Relaxed structures from a DFT study of a Si dangling bond (backed by three Si) near the interface of SiO2 on Si0.75Ge0.25(001) strained to Si

They can include metastable forms and reference structures, such as a clean host or a free molecule. Learned potentials proposed many of the starting structures, and made any amorphous part.

A reaction's end (Ge20H7O70Si113, net moment 1 μB), relaxed in r2SCAN:
210
Lattice="10.8886 0 0 0 10.8886 0 0.5327 0.1803 30.2467" pbc="T T T"
O 2.819 8.191 0.123
O 8.334 2.705 0.215
Si 4.408 4.127 0.639
Si 1.67 7.105 0.611
Si 3.929 9.31 0.639
Si 1.286 1.257 0.71
Si 7.256 1.576 0.767
Si 9.46 3.748 0.836
Si 9.229 9.178 0.883
Si 7.572 7.499 1.003
Si 2.829 5.425 1.849
Si 2.836 0.036 1.967
Si 5.691 2.783 2.045
Si 8.367 5.51 1.958
Si 0.145 8.203 2.018
Si 5.575 8.229 1.96
Si 8.297 0.012 2.141
Si 0.074 2.6 2.171
Si 4.219 1.417 3.316
Si 1.522 4.069 3.312
Si 4.215 6.787 3.27
Si 7.018 4.162 3.389
Si 9.704 6.817 3.387
Si 1.508 9.563 3.374
Si 6.87 9.557 3.425
Si 9.633 1.311 3.547
Si 2.887 2.765 4.704
Ge 5.55 5.454 4.744
Si 2.896 8.178 4.671
Si 8.305 8.19 4.71
Ge 5.511 0.038 4.786
Si 8.323 2.783 4.787
Ge 0.156 5.407 4.755
Ge 0.135 10.827 4.852
Ge 1.547 6.837 6.131
Ge 1.533 1.406 6.155
Ge 6.94 1.424 6.173
Si 4.201 4.083 6.154
Si 9.675 4.073 6.189
Ge 6.957 6.85 6.154
Si 4.171 9.512 6.15
Si 9.616 9.478 6.194
Si 5.555 2.764 7.549
Si 2.878 5.45 7.538
Si 8.313 5.437 7.525
Si 5.552 8.201 7.531
Si 11.012 8.155 7.529
Si 2.853 10.879 7.534
Si 8.298 10.894 7.54
Si 0.134 2.732 7.559
Si 4.192 1.388 8.872
Si 9.643 1.375 8.914
Si 1.521 4.074 8.894
Si 6.957 4.088 8.899
Si 4.209 6.836 8.908
Si 9.657 6.799 8.884
Si 1.484 9.518 8.886
Si 6.925 9.542 8.894
Si 8.3 8.168 10.222
Si 2.886 2.743 10.272
Si 8.303 2.749 10.293
Ge 5.576 5.442 10.29
Ge 11.007 5.406 10.271
Si 2.853 8.203 10.275
Ge 5.528 10.913 10.27
Ge 10.996 10.861 10.294
Si 9.598 9.477 11.65
Ge 1.534 1.374 11.679
Ge 6.893 1.418 11.705
Si 4.221 4.072 11.696
Si 9.658 4.066 11.706
Ge 1.515 6.795 11.675
Ge 6.978 6.835 11.697
Si 4.167 9.571 11.684
Si 10.936 8.105 13.01
Si 5.554 8.238 13
Si 8.223 10.825 12.99
Si 11.038 2.719 13.05
Si 2.91 5.433 13.071
Si 8.334 5.433 13.098
Si 2.857 10.906 13.136
Si 5.535 2.784 13.164
Si 9.604 1.29 14.255
Si 1.416 9.433 14.317
Si 1.552 4.058 14.412
Si 4.264 6.889 14.375
Si 6.877 9.528 14.432
Si 6.975 4.136 14.505
Si 9.645 6.801 14.501
Si 4.181 1.422 14.564
Si 10.892 10.75 15.589
Si 8.369 2.651 15.706
Si 2.799 8.16 15.706
Ge 11.086 5.412 15.82
Ge 5.763 5.737 15.844
Si 8.267 8.218 15.809
Ge 5.575 10.918 15.908
Si 3.018 2.972 15.951
O 1.068 0.887 16.304
Si 10.07 3.619 16.986
Si 4.2 4.603 17.086
Si 1.807 6.575 17.128
Si 3.952 9.614 17.098
Si 9.412 9.756 17.1
Si 7.293 1.162 17.157
Si 0.801 2.005 17.446
O 2.31 2.623 17.454
Ge 6.931 7.177 17.503
O 3.022 5.608 17.659
O 8.364 10.906 17.66
H 3.026 10.536 17.813
H 9.64 3.987 18.348
O 5.008 3.982 18.357
O 1.095 7.213 18.449
O 9.985 8.969 18.427
O 6.795 2.009 18.464
Si 5.334 8.563 18.611
O 11.189 1.204 18.764
Si 6.308 3.408 19.116
O 7.537 4.474 19.168
O 9.579 6.42 19.207
Si 10.621 7.673 19.175
Si 7.996 6.03 19.388
O 5.93 9.853 19.464
O 4.749 7.533 19.763
Si 10.896 1.241 20.347
O 5.825 3.117 20.617
O 9.305 1.183 20.712
O 11.027 8.14 20.672
O 0.639 2.614 20.886
O 4.62 0.795 21.009
O 7.729 6.332 20.981
Si 5.618 10.416 20.954
O 0.675 10.787 20.982
O 3.229 2.978 21.238
Si 4.546 7.677 21.367
Si 4.687 2.349 21.461
O 1.56 4.98 21.606
Si 10.906 9.446 21.616
O 7.009 10.912 21.588
O 3.017 7.281 21.717
Si 8.569 0.263 21.837
Si 1.75 3.361 21.778
O 4.913 9.205 21.783
O 9.323 9.719 21.864
O 5.495 6.676 22.204
Si 6.991 6.111 22.409
Si 2.3 6.083 22.529
O 6.966 4.553 22.878
O 5.178 2.528 22.999
O 0.748 9.174 23.024
O 8.724 0.979 23.273
O 1.479 2.85 23.287
O 3.441 5.245 23.321
O 1.311 6.694 23.647
O 7.672 6.966 23.614
Si 6.174 3.498 23.832
H 1.939 3.26 24.026
Si 0.639 8.059 24.182
O 9.994 7.737 24.503
Si 8.074 1.21 24.724
O 7.171 2.554 24.687
O 5.303 4.367 24.891
Si 3.884 5.127 24.857
Si 8.558 7.207 24.94
O 7.194 10.783 25.144
O 2.706 4.225 25.528
O 4.011 6.59 25.523
O 1.337 8.6 25.517
O 9.306 1.447 25.748
O 8.706 5.789 25.742
O 7.936 8.336 25.944
O 5.423 8.833 25.954
H 2.773 10.602 26.11
Si 6.871 9.553 26.156
O 0.731 2.709 26.438
Si 4.513 7.66 26.63
Si 2.106 9.424 26.675
Si 2.026 3.587 26.849
Si 10.13 2.222 26.892
O 9.3 3.59 27.242
Si 8.98 5.173 27.21
O 3.227 8.396 27.283
O 3.136 2.647 27.544
O 5.377 4.103 27.631
O 5.372 6.802 27.718
O 6.938 10.18 27.656
O 1.644 4.815 27.818
O 1.039 9.916 27.793
O 10.182 6.026 27.914
O 5.359 1.425 27.984
O 10.309 1.155 28.104
O 7.627 5.479 28.093
Si 4.579 2.812 28.248
Si 5.998 5.433 28.313
Si 6.158 0.224 28.74
Si 0.587 5.54 28.801
Si 10.989 10.744 28.82
H 7.953 6.865 28.871
H 8.551 8.367 28.997
O 7.92 7.718 29.382
O 1.358 6.753 29.529
O 9.884 9.712 29.46
O 5.112 10.177 29.539
O 7.23 0.933 29.708
O 4.404 3.161 29.817
O 10.91 4.444 29.827
H 2.343 2.354 29.94
O 5.774 5.382 29.916
O 0.927 0.33 30.115

A reaction's end (Ge20H7O70Si113, net moment 1 μB), relaxed in r2SCAN:
210
Lattice="10.8886 0 0 0 10.8886 0 0.5327 0.1803 30.2467" pbc="T T T"
O 2.82 8.204 0.134
O 8.325 2.702 0.245
Si 7.929 7.307 0.441
Si 4.432 4.119 0.605
Si 1.671 7.104 0.58
Si 3.947 9.307 0.628
Si 1.337 1.331 0.725
Si 7.252 1.564 0.774
Si 9.416 3.793 0.838
Si 9.255 9.219 0.803
Si 2.82 5.41 1.825
Si 2.844 0.042 1.987
Si 8.266 5.519 1.983
Si 0.147 8.22 1.984
Si 5.508 8.194 2.02
Si 5.678 2.773 2.051
Si 8.293 10.884 2.132
Si 10.924 2.613 2.175
Si 4.226 1.404 3.334
Si 1.504 4.071 3.305
Si 4.154 6.773 3.296
Si 9.691 6.817 3.348
Si 6.962 4.161 3.419
Si 6.865 9.523 3.395
Si 1.492 9.564 3.371
Si 9.607 1.31 3.546
Si 2.873 2.761 4.713
Ge 0.133 5.414 4.74
Si 2.849 8.173 4.701
Si 8.302 8.18 4.713
Si 8.296 2.778 4.802
Ge 5.502 5.453 4.768
Ge 0.118 10.83 4.849
Ge 5.517 10.898 4.785
Ge 1.503 6.832 6.15
Ge 6.938 6.842 6.149
Ge 1.516 1.4 6.157
Ge 6.921 1.41 6.183
Si 4.171 4.077 6.175
Si 9.66 4.076 6.184
Si 4.16 9.502 6.152
Si 9.602 9.481 6.196
Si 8.295 5.436 7.53
Si 5.543 8.195 7.54
Si 10.982 8.156 7.549
Si 2.841 10.877 7.538
Si 11.008 2.731 7.561
Si 5.534 2.755 7.559
Si 2.849 5.447 7.553
Si 8.285 10.889 7.553
Si 4.174 1.382 8.884
Si 9.632 1.373 8.921
Si 1.5 4.069 8.907
Si 6.941 4.083 8.904
Si 4.195 6.831 8.915
Si 9.633 6.796 8.898
Si 1.47 9.515 8.892
Si 6.909 9.538 8.905
Si 8.281 8.166 10.236
Si 2.87 2.739 10.282
Si 8.29 2.746 10.298
Ge 5.562 5.438 10.296
Ge 10.989 5.404 10.282
Si 2.841 8.2 10.281
Ge 5.514 10.91 10.28
Ge 10.987 10.861 10.301
Ge 1.521 1.371 11.69
Ge 6.881 1.417 11.709
Si 4.209 4.068 11.702
Si 9.643 4.063 11.714
Ge 1.503 6.792 11.679
Ge 6.962 6.831 11.707
Si 9.587 9.475 11.654
Si 4.154 9.567 11.691
Si 10.925 8.102 13.014
Si 5.543 8.235 13.007
Si 8.212 10.825 12.994
Si 11.025 2.717 13.058
Si 2.899 5.431 13.075
Si 8.322 5.43 13.106
Si 2.846 10.903 13.143
Si 5.526 2.782 13.169
Si 9.592 1.288 14.262
Si 1.406 9.429 14.322
Si 1.542 4.056 14.416
Si 4.254 6.885 14.38
Si 6.868 9.527 14.436
Si 6.965 4.133 14.513
Si 9.636 6.799 14.506
Si 4.173 1.419 14.567
Si 10.885 10.75 15.594
Si 8.361 2.65 15.714
Si 2.791 8.157 15.706
Ge 11.078 5.409 15.826
Ge 5.756 5.739 15.849
Si 8.262 8.22 15.809
Ge 5.567 10.917 15.912
Si 3.014 2.972 15.95
O 1.065 0.891 16.295
Si 10.066 3.614 16.993
Si 4.195 4.601 17.089
Si 1.802 6.574 17.128
Si 3.942 9.611 17.097
Si 9.408 9.756 17.106
Si 7.285 1.159 17.163
Si 0.802 2.002 17.447
O 2.309 2.621 17.452
Ge 6.927 7.179 17.5
O 3.015 5.605 17.657
O 8.357 10.903 17.661
H 3.013 10.535 17.807
O 5.002 3.976 18.358
H 9.64 3.978 18.356
O 1.094 7.218 18.444
O 9.981 8.967 18.429
O 6.787 2.007 18.467
Si 5.326 8.562 18.608
O 11.197 1.195 18.761
Si 6.304 3.408 19.118
O 7.533 4.476 19.151
O 9.58 6.414 19.185
Si 10.619 7.67 19.175
Si 7.997 6.029 19.377
O 5.922 9.855 19.453
O 4.744 7.529 19.753
Si 10.915 1.225 20.349
O 5.832 3.125 20.621
O 9.324 1.167 20.707
O 11.025 8.127 20.672
O 0.666 2.592 20.891
O 4.646 0.795 21.022
O 7.734 6.341 20.963
Si 5.629 10.407 20.953
O 0.697 10.767 20.969
O 3.249 2.962 21.271
Si 4.547 7.668 21.361
Si 4.713 2.347 21.483
O 1.577 4.965 21.599
Si 10.928 9.433 21.62
O 7.033 10.879 21.57
O 3.021 7.27 21.71
Si 8.586 0.252 21.837
Si 1.765 3.349 21.793
O 4.918 9.196 21.773
O 9.351 9.714 21.882
O 5.501 6.666 22.186
Si 7.004 6.122 22.399
Si 2.313 6.067 22.528
O 6.995 4.566 22.868
O 5.229 2.525 23.01
O 0.79 9.158 23.014
O 8.72 0.986 23.26
O 1.476 2.855 23.302
O 3.456 5.232 23.317
O 1.318 6.672 23.638
O 7.681 6.999 23.583
Si 6.215 3.515 23.838
H 1.914 3.278 24.047
Si 0.659 8.044 24.175
O 10.008 7.743 24.472
Si 8.114 1.236 24.727
O 7.226 2.59 24.696
O 5.333 4.382 24.885
Si 3.92 5.152 24.854
Si 8.568 7.224 24.917
O 7.215 10.835 25.18
O 4.058 6.632 25.473
O 1.364 8.573 25.509
O 2.745 4.285 25.564
O 9.381 1.452 25.707
O 8.687 5.808 25.708
O 7.962 8.371 25.905
O 5.447 8.864 25.933
H 2.833 10.573 26.022
Si 6.896 9.571 26.147
O 0.803 2.732 26.393
Si 4.559 7.672 26.611
Si 2.155 9.424 26.632
Si 10.194 2.261 26.839
Si 2.095 3.583 26.866
O 9.347 3.606 27.172
Si 9.01 5.194 27.174
O 3.267 8.402 27.267
O 3.221 2.623 27.511
O 5.426 4.151 27.643
O 10.315 5.992 27.746
O 5.42 6.809 27.68
O 1.099 9.969 27.733
O 6.955 10.134 27.681
O 5.45 1.441 27.942
O 1.725 4.725 27.936
O 10.383 1.227 28.074
O 7.696 5.427 28.088
Si 4.664 2.831 28.211
Si 6.1 5.483 28.328
Si 6.18 0.224 28.732
Si 0.607 5.541 28.772
Si 11.095 10.831 28.769
H 7.512 8.337 28.853
O 1.394 6.76 29.49
O 9.991 9.866 29.461
O 5.1 10.222 29.545
O 7.231 7.813 29.616
O 7.247 0.91 29.723
O 4.489 3.118 29.799
O 10.84 4.528 29.839
H 9.563 6.939 29.83
O 5.795 5.381 29.925
O 1.123 0.432 29.996
H 2.428 2.547 30.096

A reaction's end (Ge20H7O70Si113, net moment 1 μB), relaxed in r2SCAN:
210
Lattice="10.8886 0 0 0 10.8886 0 0.5327 0.1803 30.2467" pbc="T T T"
O 2.804 8.195 0.117
O 8.336 2.696 0.209
Si 4.429 4.113 0.641
Si 1.664 7.094 0.596
Si 3.904 9.323 0.633
Si 1.307 1.294 0.739
Si 7.25 1.576 0.761
Si 9.461 3.736 0.835
Si 9.232 9.177 0.838
Si 7.578 7.506 1.001
Si 2.829 5.412 1.834
Si 8.367 5.512 1.94
Si 5.57 8.233 1.931
Si 2.837 0.047 1.984
Si 0.141 8.203 1.999
Si 5.704 2.783 2.062
Si 8.295 10.889 2.121
Si 0.056 2.594 2.194
Si 4.216 6.783 3.249
Si 4.23 1.417 3.328
Si 1.519 4.068 3.311
Si 7.03 4.167 3.392
Si 9.7 6.82 3.37
Si 6.87 9.548 3.405
Si 1.502 9.559 3.368
Si 9.618 1.295 3.55
Si 2.888 2.765 4.705
Ge 0.156 5.414 4.746
Ge 5.553 5.459 4.735
Si 2.898 8.175 4.66
Si 8.304 8.188 4.702
Ge 5.523 0.032 4.784
Si 8.325 2.779 4.792
Ge 0.133 10.82 4.851
Si 4.205 4.086 6.149
Ge 1.55 6.837 6.125
Ge 6.959 6.849 6.149
Si 4.174 9.509 6.143
Ge 1.532 1.403 6.15
Ge 6.941 1.421 6.175
Si 9.683 4.074 6.185
Si 9.614 9.474 6.193
Si 5.557 2.764 7.547
Si 8.316 5.437 7.521
Si 2.882 5.452 7.535
Si 5.556 8.201 7.528
Si 11.017 8.155 7.526
Si 2.857 10.878 7.528
Si 8.303 10.894 7.541
Si 0.139 2.732 7.557
Si 4.195 1.387 8.869
Si 9.649 1.376 8.913
Si 1.527 4.075 8.891
Si 6.961 4.088 8.896
Si 4.214 6.836 8.906
Si 9.663 6.798 8.88
Si 1.488 9.518 8.883
Si 6.928 9.542 8.892
Si 8.306 8.169 10.218
Si 2.892 2.743 10.269
Si 8.309 2.75 10.291
Ge 5.582 5.443 10.287
Ge 11.013 5.407 10.269
Si 2.859 8.204 10.273
Ge 5.533 10.914 10.268
Ge 11.004 10.862 10.292
Si 9.604 9.478 11.646
Ge 1.541 1.375 11.677
Ge 6.898 1.419 11.702
Si 4.228 4.072 11.693
Si 9.665 4.067 11.704
Ge 1.521 6.796 11.673
Ge 6.985 6.836 11.694
Si 4.173 9.571 11.682
Si 11.046 2.72 13.048
Si 10.942 8.107 13.007
Si 5.563 8.239 12.997
Si 8.229 10.826 12.987
Si 2.918 5.434 13.068
Si 8.342 5.435 13.095
Si 2.865 10.908 13.134
Si 5.541 2.784 13.162
Si 9.612 1.291 14.25
Si 1.424 9.435 14.315
Si 1.562 4.058 14.409
Si 4.275 6.889 14.372
Si 6.884 9.53 14.431
Si 6.982 4.137 14.501
Si 9.652 6.804 14.499
Si 4.188 1.422 14.564
Si 10.9 10.753 15.587
Si 8.377 2.653 15.7
Si 2.809 8.161 15.699
Ge 11.095 5.414 15.815
Ge 5.774 5.74 15.843
Si 8.274 8.221 15.808
Ge 5.583 10.919 15.91
Si 3.028 2.974 15.952
O 1.074 0.892 16.302
Si 10.076 3.624 16.979
Si 4.212 4.604 17.086
Si 1.819 6.576 17.119
Si 3.958 9.612 17.098
Si 9.421 9.759 17.098
Si 7.303 1.165 17.154
Si 0.806 2.012 17.442
O 2.315 2.627 17.453
Ge 6.939 7.181 17.504
O 3.033 5.61 17.654
O 8.373 10.909 17.658
H 3.029 10.535 17.807
H 9.644 3.992 18.34
O 5.021 3.987 18.359
O 1.108 7.218 18.438
O 9.997 8.973 18.424
O 6.811 2.018 18.459
Si 5.337 8.562 18.616
O 11.187 1.215 18.76
Si 6.324 3.414 19.116
O 7.55 4.484 19.172
O 9.595 6.424 19.2
Si 10.637 7.678 19.168
Si 8.012 6.039 19.387
O 5.929 9.857 19.463
O 4.759 7.532 19.771
Si 10.912 1.249 20.347
O 5.846 3.116 20.617
O 9.325 1.192 20.729
O 11.053 8.143 20.663
O 0.664 2.62 20.882
O 4.641 0.797 21.027
O 7.751 6.351 20.98
Si 5.633 10.414 20.959
O 0.698 10.793 20.966
O 3.254 2.985 21.242
Si 4.563 7.673 21.378
Si 4.711 2.354 21.468
O 1.58 4.981 21.622
Si 10.936 9.451 21.604
O 7.032 10.9 21.58
O 3.038 7.277 21.737
Si 8.589 0.255 21.84
Si 1.773 3.361 21.782
O 4.933 9.202 21.79
O 9.353 9.717 21.857
O 5.518 6.674 22.211
Si 7.02 6.121 22.412
Si 2.315 6.082 22.55
O 7.009 4.559 22.866
O 5.205 2.544 23.004
O 0.791 9.184 23.006
O 8.727 0.95 23.287
O 1.502 2.835 23.284
O 3.45 5.245 23.35
O 7.698 6.974 23.619
O 1.312 6.699 23.652
Si 6.211 3.513 23.827
H 1.982 3.216 24.026
Si 0.661 8.082 24.174
O 10.007 7.803 24.492
Si 8.083 1.208 24.734
O 7.205 2.567 24.684
O 5.356 4.395 24.884
Si 3.919 5.12 24.879
Si 8.588 7.233 24.942
O 7.177 10.808 25.183
O 4.02 6.582 25.549
O 1.369 8.619 25.505
O 2.777 4.18 25.553
O 8.784 5.827 25.744
O 9.313 1.426 25.756
O 7.946 8.353 25.947
O 5.425 8.835 25.945
H 2.817 10.612 26.097
Si 6.867 9.553 26.163
O 0.774 2.652 26.35
Si 4.524 7.663 26.643
Si 2.136 9.443 26.664
Si 2.008 3.576 26.837
Si 10.178 2.216 26.859
O 9.412 3.612 27.199
Si 8.954 5.158 27.206
O 3.241 8.409 27.288
O 3.054 2.649 27.645
O 5.21 4.163 27.635
O 1.504 4.832 27.716
O 5.394 6.836 27.74
O 6.918 10.137 27.698
O 1.069 9.944 27.774
O 5.342 1.445 27.94
O 7.55 5.277 27.976
O 10.058 6.062 28.044
O 10.356 1.188 28.1
Si 4.537 2.82 28.261
Si 5.984 5.433 28.307
Si 6.122 0.252 28.73
Si 0.54 5.537 28.803
Si 11.043 10.782 28.812
H 8.683 7.264 28.871
H 7.732 8.51 28.911
O 7.871 7.62 29.293
O 1.361 6.731 29.511
O 9.936 9.773 29.458
O 5.073 10.211 29.532
O 7.197 0.956 29.697
O 10.945 4.414 29.842
O 4.467 3.099 29.851
O 5.777 5.367 29.915
H 2.375 2.459 30.045
O 1.019 0.375 30.077

A reaction's end (Ge20H7O70Si113, net moment 1 μB), relaxed in r2SCAN:
210
Lattice="10.8886 0 0 0 10.8886 0 0.5327 0.1803 30.2467" pbc="T T T"
O 2.789 8.225 0.133
O 8.323 2.738 0.23
H 7.433 9.237 0.444
Si 4.41 4.13 0.626
Si 1.636 7.121 0.566
Si 3.906 9.347 0.624
Si 1.278 1.314 0.724
Si 7.237 1.61 0.756
Si 9.437 3.796 0.836
Si 7.4 7.444 0.777
Si 9.089 9.225 0.765
Si 2.807 5.438 1.827
Si 2.813 0.061 1.974
Si 8.304 5.532 1.955
Si 0.076 8.211 1.956
Si 5.533 8.235 1.957
Si 8.281 0.05 2.133
Si 5.674 2.796 2.058
Si 10.923 2.628 2.189
Si 4.215 1.415 3.322
Si 1.505 4.089 3.307
Si 4.188 6.785 3.266
Si 1.46 9.559 3.335
Si 7.003 4.161 3.402
Si 9.684 6.816 3.36
Si 6.87 9.555 3.394
Si 9.619 1.317 3.559
Si 2.876 2.773 4.706
Ge 0.136 5.425 4.747
Ge 5.532 5.458 4.743
Si 2.858 8.181 4.658
Si 8.298 8.196 4.712
Ge 5.512 0.03 4.78
Si 8.302 2.781 4.807
Ge 0.128 10.826 4.848
Ge 1.523 1.407 6.15
Ge 1.526 6.843 6.13
Ge 6.942 6.851 6.145
Si 4.155 9.511 6.135
Ge 6.924 1.415 6.182
Si 4.189 4.089 6.156
Si 9.665 4.082 6.186
Si 9.608 9.486 6.194
Si 8.302 5.446 7.527
Si 2.865 5.456 7.539
Si 5.541 8.204 7.528
Si 11.001 8.163 7.536
Si 2.848 10.885 7.531
Si 11.015 2.736 7.557
Si 5.543 2.766 7.553
Si 8.29 10.894 7.551
Si 4.183 1.39 8.876
Si 9.637 1.379 8.917
Si 1.513 4.078 8.896
Si 6.948 4.092 8.9
Si 4.202 6.839 8.909
Si 9.649 6.802 8.889
Si 1.479 9.524 8.887
Si 6.913 9.542 8.898
Si 8.291 8.171 10.225
Si 2.879 2.747 10.275
Si 8.298 2.754 10.295
Ge 5.57 5.446 10.292
Ge 11.002 5.41 10.275
Si 2.849 8.209 10.277
Ge 5.522 10.918 10.274
Ge 10.994 10.868 10.297
Si 9.594 9.481 11.649
Ge 1.531 1.378 11.684
Ge 6.89 1.423 11.706
Si 4.217 4.074 11.697
Si 9.655 4.07 11.709
Ge 1.512 6.799 11.676
Ge 6.974 6.837 11.701
Si 4.164 9.574 11.687
Si 10.933 8.109 13.01
Si 5.555 8.242 13.002
Si 8.221 10.83 12.991
Si 11.037 2.724 13.054
Si 2.909 5.438 13.072
Si 8.332 5.437 13.101
Si 2.856 10.91 13.139
Si 5.535 2.788 13.166
Si 9.604 1.293 14.256
Si 1.416 9.435 14.317
Si 1.554 4.062 14.413
Si 4.268 6.89 14.376
Si 6.878 9.533 14.436
Si 6.976 4.139 14.509
Si 9.645 6.805 14.505
Si 4.183 1.423 14.566
Si 10.895 10.756 15.591
Si 8.372 2.655 15.708
Si 2.802 8.162 15.7
Ge 11.088 5.414 15.822
Ge 5.77 5.745 15.848
Si 8.27 8.225 15.812
Si 3.026 2.979 15.949
Ge 5.575 10.92 15.914
O 1.073 0.897 16.294
Si 10.075 3.62 16.989
Si 4.209 4.607 17.089
Si 1.814 6.579 17.123
Si 3.95 9.612 17.099
Si 9.418 9.762 17.105
Si 7.297 1.167 17.16
Si 0.812 2.009 17.446
O 2.319 2.629 17.45
Ge 6.937 7.186 17.507
O 3.027 5.611 17.654
O 8.368 10.911 17.66
H 3.018 10.536 17.805
O 5.017 3.986 18.359
H 9.646 3.987 18.35
O 1.107 7.226 18.438
O 9.994 8.976 18.428
O 6.804 2.019 18.462
Si 5.33 8.563 18.617
O 11.21 1.204 18.762
Si 6.32 3.418 19.119
O 7.547 4.487 19.16
O 9.595 6.425 19.191
Si 10.636 7.681 19.174
Si 8.013 6.04 19.387
O 5.92 9.862 19.456
O 4.755 7.532 19.769
Si 10.932 1.239 20.351
O 5.849 3.127 20.621
O 9.341 1.179 20.712
O 11.052 8.141 20.667
O 0.682 2.611 20.884
O 4.658 0.802 21.036
O 7.756 6.351 20.975
Si 5.64 10.413 20.959
O 0.716 10.783 20.973
O 3.267 2.98 21.265
Si 4.566 7.671 21.379
Si 4.727 2.357 21.485
O 1.591 4.974 21.632
Si 10.95 9.445 21.619
O 7.05 10.884 21.562
O 3.043 7.271 21.74
Si 8.602 0.256 21.834
Si 1.782 3.355 21.796
O 4.936 9.201 21.785
O 9.37 9.72 21.875
O 5.526 6.672 22.203
Si 7.03 6.129 22.415
Si 2.33 6.074 22.563
O 7.023 4.568 22.873
O 5.238 2.542 23.013
O 0.81 9.169 23.015
O 8.73 0.981 23.263
O 1.501 2.83 23.295
O 3.469 5.239 23.355
O 7.708 6.998 23.605
O 1.332 6.69 23.668
Si 6.237 3.519 23.84
H 1.969 3.216 24.042
Si 0.674 8.07 24.189
O 10.021 7.785 24.493
Si 8.102 1.212 24.723
O 7.236 2.58 24.695
O 5.372 4.392 24.895
Si 3.936 5.118 24.889
Si 8.591 7.237 24.941
O 7.188 10.813 25.149
O 4.037 6.583 25.548
O 1.38 8.612 25.519
O 2.789 4.181 25.557
O 9.349 1.398 25.732
O 8.743 5.824 25.728
O 7.962 8.375 25.929
O 5.441 8.84 25.928
Si 6.88 9.569 26.146
H 2.848 10.599 26.075
O 0.8 2.643 26.342
Si 4.557 7.664 26.638
Si 2.169 9.439 26.662
Si 10.197 2.209 26.836
Si 2.042 3.547 26.842
O 9.424 3.594 27.157
Si 8.972 5.152 27.187
O 3.273 8.408 27.29
O 3.091 2.594 27.614
O 5.188 4.198 27.656
O 5.439 6.845 27.727
O 6.922 10.179 27.663
O 1.595 4.768 27.791
O 1.123 9.961 27.783
O 10.153 6.014 27.921
O 5.382 1.474 27.956
O 7.564 5.177 27.953
O 10.376 1.185 28.086
Si 4.551 2.832 28.26
Si 6.027 5.447 28.311
Si 6.151 0.262 28.722
Si 0.564 5.535 28.769
H 7.9 8.147 28.845
Si 11.058 10.779 28.797
O 7.781 7.367 29.4
O 9.956 9.754 29.417
O 1.377 6.748 29.473
O 5.093 10.234 29.539
O 7.22 0.974 29.697
O 4.439 3.109 29.855
O 10.93 4.478 29.866
O 5.782 5.372 29.923
H 2.338 2.469 30.014
O 0.987 0.378 30.097
